Relaxed point defects in Hf9AlSi4 (Fmmm)

Each is one defect in a periodic cell, named by the atoms that it adds and removes. Nearby atoms may have rearranged, and its site needn't be the most stable one. Unless it was free, the lattice is the bulk crystal's, which may come from another functional.

One interstitial O atom (Al4Hf36OSi16, net moment 0.8 μB), relaxed in r2SCAN with the lattice free:
57
Lattice="0 5.209 0.0001 0 7.8124 -43.2985 -4.6302 -10.4169 43.2985" pbc="T T T"
Hf -1.447 7.804 -28.66
Hf -1.447 5.2 -24.031
Hf -1.455 7.808 -19.395
Si -2.302 3.924 -17.077
Si -2.321 6.528 -17.077
Hf -1.488 5.317 -14.686
Si -2.32 1.321 -12.295
Si -2.302 3.925 -12.295
Hf -1.456 2.601 -9.977
Hf -3.166 5.205 -9.977
Si -2.309 1.296 -7.65
Si -2.313 3.9 -7.65
Hf -3.133 2.597 -5.317
Hf -1.49 5.202 -5.317
Al -2.312 1.295 -2.654
Al -2.311 3.899 -2.654
Hf -1.541 -0.008 0.021
Hf -3.082 2.597 0.021
Hf -4.627 -0.008 1.316
Si -4.627 -2.612 2.692
Al -2.311 -1.31 2.695
Al -2.311 1.295 2.696
Hf -4.627 -0.008 4.122
Hf -3.134 -2.612 5.358
Hf -1.489 -0.008 5.358
Hf -4.627 -0.008 6.857
Si -2.311 -1.31 7.69
Si -2.311 1.294 7.69
Hf -4.627 -2.613 8.561
Hf -1.448 -2.612 10.01
Hf -3.174 -0.008 10.01
Hf -4.627 -2.612 11.46
Si -2.311 -1.31 12.324
Si -2.311 1.294 12.324
Hf -4.627 -0.008 13.185
Hf -3.176 -2.613 14.638
Hf -4.627 -5.217 16.089
Si -2.311 -3.915 16.953
Si -2.312 -1.31 16.953
Hf -4.627 -2.613 17.817
Hf -3.176 -5.217 19.268
Hf -4.627 -2.609 20.719
Si -2.314 -3.913 21.583
Si -2.309 -1.309 21.583
Hf -4.627 -5.222 22.443
Hf -3.168 -2.609 23.904
Hf -4.627 -5.165 25.324
Hf -4.627 -2.657 27.08
O -4.627 -6.477 28.613
Hf -3.135 -5.1 28.613
Hf -4.627 -7.863 30.148
Hf -4.627 -5.165 31.903
Hf -4.627 -5.221 34.78
Hf -4.627 -7.818 36.483
Hf -4.627 -7.821 39.218
Si -4.627 -5.216 40.65
Hf -4.627 -7.82 42.024
